Relaxed structures: amorphous Zr73Ti27 oxide

A learned potential made each cell by melting and quenching, and DFT then relaxed it at 0 K.

A cell of the glass, with its volume free (O66Ti9Zr24), relaxed in r2SCAN+rVV10:
99
Lattice="10.5553 0 0 0 10.5553 0 0 0 10.5553" pbc="T T T"
Zr 3.908 0.618 0.094
O 1.761 2.667 0.066
O 9.428 7.048 0.186
O 4.934 2.429 0.357
Zr 2.263 7.344 0.441
O 3.31 4.7 0.511
Zr 7.681 6.052 0.661
Zr 7.087 9.808 0.837
Zr 8.863 2.663 0.855
O 0.958 8.748 1.141
O 9.131 9.7 1.161
Ti 1.483 4.114 1.291
O 2.466 0.308 1.486
O 10.219 4.145 1.536
Zr 4.977 4.298 1.506
O 10.226 1.512 1.644
O 7.426 1.177 1.659
O 5.109 10.538 1.793
O 7.573 4.032 1.91
O 1.489 6.059 1.927
O 3.658 7.948 1.967
O 5.927 6.158 2.124
Zr 0.187 10.292 2.264
O 7.038 8.786 2.595
O 2.158 3.3 2.81
O 8.474 6.288 2.795
Zr 3.429 9.805 2.927
O 3.777 5.254 2.986
O 4.965 2.976 3.141
Zr 0.051 6.449 3.187
Ti 4.625 6.815 3.224
Zr 6.148 1.356 3.266
O 9.807 8.51 3.359
Ti 8.252 4.327 3.746
Ti 7.986 7.859 3.765
O 1.587 10.173 3.955
O 7.922 2.484 4.1
O 4.513 0.378 4.21
Ti 3.361 3.723 4.174
O 9.898 0.361 4.26
O 10.041 4.798 4.339
O 1.211 7.285 4.543
O 3.832 8.42 4.495
O 7.182 5.021 4.946
O 6.838 0.388 4.999
O 4.698 6.277 5.015
Ti 0.971 1.191 5.11
O 2.296 4.977 5.104
O 6.669 8.144 5.084
O 2.358 2.398 5.282
Zr 0.046 8.969 5.347
Ti 8.523 1.08 5.381
O 9.138 7.411 5.419
O 10.235 2.436 5.667
Zr 5.04 9.573 5.713
O 4.6 3.45 5.772
Zr 2.795 6.92 6.008
Zr 0.692 4.205 6.085
O 8.842 9.874 6.341
Zr 5.69 5.19 6.43
O 0.948 0.229 6.551
O 3.63 0.146 6.675
O 1.44 8.386 6.693
Zr 7.856 8.048 6.867
O 8.171 1.769 7.088
Zr 3.635 2.145 7.098
O 3.943 8.302 7.247
O 9.651 4.841 7.262
O 3.89 5.667 7.262
O 1.387 5.79 7.433
O 6.301 9.416 7.431
O 6.397 6.823 7.661
O 1.639 3.1 7.759
O 6.678 4.044 7.834
O 5.454 1.648 8.025
Zr 2.272 9.624 8.085
Zr 8.557 3.47 8.201
O 9.33 7.801 8.245
Zr 7.096 0.525 8.325
O 4.071 3.509 8.629
O 2.867 1.054 8.861
Zr 2.867 5.05 8.901
Zr 10.28 6.125 8.883
Zr 5.187 8.129 9.023
Ti 1.083 1.884 9.202
O 1.151 7.876 9.278
O 0.641 10.533 9.255
Ti 5.751 3.188 9.362
O 9.905 2.495 9.466
O 8.225 9.958 9.501
O 3.801 6.752 9.65
O 7.422 2.254 9.678
O 8.69 4.859 9.761
O 3.401 9.222 9.824
O 5.697 10.213 9.839
Zr 10.004 8.971 9.998
O 1.197 5.428 10.091
O 6.093 4.759 10.363
O 6.651 7.741 10.483

A cell of the glass, with its volume free (O68Ti9Zr25), relaxed in r2SCAN+rVV10:
102
Lattice="10.7496 0 0 0 10.7496 0 0 0 10.7496" pbc="T T T"
O 5.34 7.22 0.041
O 1.14 3.771 0.209
O 8.871 5.428 0.359
O 7.678 8.103 0.423
Ti 3.676 7.923 0.477
O 2.598 9.505 0.541
Ti 9.388 7.254 0.666
O 5.126 10.598 0.651
O 10.149 9.164 0.942
O 2.679 1.574 0.973
Ti 5.555 3.92 0.974
Zr 9.249 0.263 1.203
Zr 10.008 3.958 1.262
O 2.654 6.751 1.376
O 3.838 4.021 1.504
O 0.281 5.909 1.582
O 9.126 2.198 1.759
Zr 3.611 10.687 1.848
Zr 6.555 7.362 1.966
O 6.329 2.779 2.055
O 6.33 5.36 2.156
O 4.681 8.203 2.318
O 7.589 10.713 2.297
O 8.747 7.119 2.394
O 0.523 3.132 2.744
Zr 2.461 3.06 2.655
O 2.419 9.083 2.938
O 10.506 0.434 3.028
Zr 1.311 6.817 3.187
O 8.837 4.042 3.44
O 2.641 1.048 3.468
O 2.281 4.995 3.456
O 4.946 10.505 3.544
O 7.067 8.551 3.616
Zr 9.671 2.14 3.822
Zr 6.709 3.905 3.765
O 0.12 8.488 3.775
Zr 1.166 10.165 4.047
Ti 6.992 10.434 3.954
Ti 3.992 8.531 4.147
Zr 8.973 7.857 4.346
O 10.537 6.143 4.482
O 7.958 1.41 4.577
O 5.616 2.364 4.599
O 5.223 5.143 4.603
O 2.907 7.027 4.57
O 3.069 3.126 4.824
Zr 4.105 1.151 5.013
Ti 3.365 5.059 4.992
O 7.854 6.235 5.007
O 8.603 9.807 5.062
O 3.014 9.828 5.248
O 5.194 7.986 5.317
O 10.583 3.035 5.501
Zr 9.431 4.808 5.482
O 7.594 3.799 5.709
O 5.961 0.067 5.796
O 0.444 10.434 6
Zr 6.165 6.406 6.152
O 2.045 4.914 6.39
O 9.539 7.991 6.432
O 2.667 1.182 6.523
Zr 6.912 1.978 6.49
Ti 9.571 9.898 6.699
Zr 1.64 2.925 6.773
O 4.32 5.74 6.841
O 5.282 3.048 7.079
O 1.518 7.95 7.219
Zr 2.222 9.938 7.22
O 6.768 8.143 7.288
O 8.66 0.61 7.387
O 9.469 5.305 7.449
Ti 5.736 9.744 7.41
O 4.061 9.183 7.632
Zr 2.743 6.45 7.834
O 5.868 0.804 8.069
O 6.548 5.695 8.079
Zr 10.4 7.156 8.078
O 0.28 2.156 8.213
O 7.93 2.867 8.216
O 10.423 9.364 8.444
O 2.758 2.991 8.507
O 1.021 5.674 8.632
Zr 4.952 4.087 8.684
Ti 9.296 1.772 8.908
O 2.075 0.046 9.038
Zr 8.283 4.751 9.181
O 8.693 6.972 9.239
Zr 6.751 7.59 9.337
O 6.286 9.52 9.269
O 3.49 5.3 9.464
O 2.729 7.641 9.648
Zr 1.747 1.971 9.912
Zr 6.16 0.787 10.041
O 9.458 3.26 10.075
O 8.193 0.788 10.214
O 5.171 2.598 10.157
O 6.486 4.639 10.182
O 0.258 7.391 10.232
Zr 0.824 9.47 10.209
O 0.056 0.717 10.514
Zr 1.673 5.741 10.607

A cell of the glass, with its volume free (O66Ti9Zr24), relaxed in r2SCAN+rVV10:
99
Lattice="10.6889 0 0 0 10.6889 0 0 0 10.6889" pbc="T T T"
Zr 7.331 10.247 0.022
O 7.087 4.337 0.338
Zr 10.45 4.952 0.388
O 8.159 1.404 0.509
O 8.841 6.343 0.488
O 3.629 7.532 0.496
Zr 4.102 0.956 0.611
O 2.855 2.613 0.563
O 4.351 4.714 0.947
O 2.681 10.432 0.921
Ti 9.976 1.442 1.164
O 1.68 4.857 1.232
O 6.34 6.57 1.179
Ti 5.665 3.46 1.276
O 0.095 8.005 1.26
Zr 2.02 8.646 1.331
O 5.668 10.65 1.42
O 7.749 9.343 1.849
O 10.4 10.531 1.951
Zr 4.516 6.435 2.239
O 0.852 2.041 2.25
O 9.798 4.678 2.287
Zr 7.835 5.547 2.332
O 4.545 2.269 2.426
Zr 2.413 3.395 2.554
O 6.923 3.557 2.665
O 2.792 7.438 2.83
Zr 9.393 8.811 2.797
O 5.317 8.168 3.048
Ti 6.166 9.675 3.04
O 9.234 1.817 3.11
O 9.062 6.921 3.327
O 1.859 9.766 3.339
Ti 0.758 0.597 3.499
O 3.707 4.807 3.554
O 6.115 5.933 3.623
Ti 8.072 2.768 3.97
O 2.614 1.759 4.067
O 1.133 3.996 4.201
O 4.691 10.275 4.15
Zr 10.393 5.465 4.318
O 7.387 9.015 4.303
O 8.419 4.671 4.39
O 10.187 9.791 4.366
Zr 4.699 1.464 4.454
O 6.754 1.514 4.557
Zr 2.416 8.277 4.703
O 0.902 7.076 4.763
Zr 6.287 7.426 5.028
O 0.462 1.232 5.273
O 4.121 7.2 5.337
Zr 4.185 5.106 5.489
Zr 1.866 2.698 5.831
O 8.434 2.802 5.9
O 4.197 3 5.871
O 8.15 6.868 5.99
O 6.055 5.39 6.185
Zr 10.527 10.194 6.331
O 10.097 5.232 6.405
O 1.829 9.452 6.412
O 2.418 4.829 6.467
O 5.421 0.592 6.642
Zr 7.97 4.735 6.594
O 8.492 10.194 6.692
Zr 7.429 1.251 6.762
O 6.406 8.476 6.882
O 2.751 1.335 7.152
Ti 8.373 8.225 7.171
O 0.565 3.091 7.359
O 10.205 8.469 7.535
O 6.463 2.875 7.726
Zr 0.907 5.091 7.837
Zr 4.525 2.115 7.902
O 0.442 0.468 8.043
O 3.709 8.659 8.193
Zr 5.506 9.67 8.176
O 8.909 1.938 8.31
Zr 2.23 10.206 8.334
O 7.925 4.788 8.639
O 6.802 0.507 8.846
O 8.24 7.526 8.81
Ti 10.618 2.173 8.947
O 3.755 3.623 8.879
O 2.524 5.92 9.125
O 5.239 6.257 9.093
O 4 0.439 9.194
O 10.624 6.128 9.314
Ti 3.771 7.188 9.384
Zr 7.578 2.825 9.631
O 1.086 3.837 9.576
O 1.449 8.849 9.747
Zr 10.2 8.093 9.795
O 6.12 8.803 9.84
Zr 7.077 6.267 9.955
O 9.106 9.659 10.163
Ti 2.806 4.203 10.283
O 0.403 1.218 10.432
O 9.557 3.261 10.414
O 5.643 2.316 10.512
